Relaxed structures: Cu2ZnBr4

In Cu2ZnBr4, a fraction x of the Cu atoms was replaced by Ag. Every composition used one cell of 7 atoms with 2 of these sites, and the atoms and the lattice relaxed.

Cu2ZnBr4 (P-42m), relaxed in PBEsol (GPAW):
{"group": "P-42m", "cell": {"a": 5.607, "c": 5.452}, "sites": [["Br", "4n", 0.244, 0.244, 0.743], ["Cu", "2e", 0, 0.5, 0], ["Zn", "1b", 0.5, 0.5, 0.5]]}

Cu2ZnBr4 (P-42m), relaxed in BLYP+U (VASP):
{"group": "P-42m", "cell": {"a": 5.946, "c": 5.693}, "sites": [["Br", "4n", 0.2572, 0.2572, 0.7433], ["Cu", "2e", 0, 0.5, 0], ["Zn", "1b", 0.5, 0.5, 0.5]]}

Cu2ZnBr4 (P-42m), relaxed in r2SCAN (GPAW):
{"group": "P-42m", "cell": {"a": 5.671, "c": 5.516}, "sites": [["Br", "4n", 0.247, 0.247, 0.7424], ["Cu", "2e", 0, 0.5, 0], ["Zn", "1b", 0.5, 0.5, 0.5]]}

Cu2ZnBr4 (P-42m), relaxed in BLYP (SIESTA):
{"group": "P-42m", "cell": {"a": 5.835, "c": 5.634}, "sites": [["Br", "4n", 0.2469, 0.2469, 0.7411], ["Cu", "2e", 0, 0.5, 0], ["Zn", "1b", 0.5, 0.5, 0.5]]}

CuAgZnBr4 (P222), relaxed in BLYP+U (VASP):
{"group": "P222", "cell": {"a": 5.76, "b": 5.962, "c": 6.474}, "sites": [["Ag", "1c", 0, 0.5, 0], ["Br", "4u", 0.2646, 0.2508, 0.2795], ["Cu", "1d", 0, 0, 0.5], ["Zn", "1h", 0.5, 0.5, 0.5]]}

CuAgZnBr4 (P222), relaxed in r2SCAN (GPAW):
{"group": "P222", "cell": {"a": 5.546, "b": 5.711, "c": 6.223}, "sites": [["Ag", "1c", 0, 0.5, 0], ["Br", "4u", 0.267, 0.2394, 0.2718], ["Cu", "1d", 0, 0, 0.5], ["Zn", "1h", 0.5, 0.5, 0.5]]}

CuAgZnBr4 (P222), relaxed in HSE06 (VASP):
{"group": "P222", "cell": {"a": 5.598, "b": 5.784, "c": 6.319}, "sites": [["Ag", "1c", 0, 0.5, 0], ["Br", "4u", 0.2638, 0.2443, 0.2746], ["Cu", "1d", 0, 0, 0.5], ["Zn", "1h", 0.5, 0.5, 0.5]]}

CuAgZnBr4 (P222), relaxed in BLYP (SIESTA):
{"group": "P222", "cell": {"a": 5.684, "b": 5.864, "c": 6.295}, "sites": [["Ag", "1c", 0, 0.5, 0], ["Br", "4u", 0.2701, 0.2374, 0.2681], ["Cu", "1d", 0, 0, 0.5], ["Zn", "1h", 0.5, 0.5, 0.5]]}

Ag2ZnBr4 (P-42m), relaxed in BLYP+U (VASP):
{"group": "P-42m", "cell": {"a": 6.416, "c": 5.902}, "sites": [["Ag", "2e", 0, 0.5, 0], ["Br", "4n", 0.2706, 0.2706, 0.7232], ["Zn", "1b", 0.5, 0.5, 0.5]]}

Ag2ZnBr4 (P-42m), relaxed in r2SCAN (GPAW):
{"group": "P-42m", "cell": {"a": 6.123, "c": 5.711}, "sites": [["Ag", "2e", 0, 0.5, 0], ["Br", "4n", 0.2588, 0.2588, 0.7156], ["Zn", "1b", 0.5, 0.5, 0.5]]}

Ag2ZnBr4 (P-42m), relaxed in HSE06 (VASP):
{"group": "P-42m", "cell": {"a": 6.263, "c": 5.707}, "sites": [["Ag", "2e", 0, 0.5, 0], ["Br", "4n", 0.2649, 0.2649, 0.7227], ["Zn", "1b", 0.5, 0.5, 0.5]]}

Ag2ZnBr4 (P-42m), relaxed in BLYP (SIESTA):
{"group": "P-42m", "cell": {"a": 6.241, "c": 5.801}, "sites": [["Ag", "2e", 0, 0.5, 0], ["Br", "4n", 0.2555, 0.2555, 0.7131], ["Zn", "1b", 0.5, 0.5, 0.5]]}
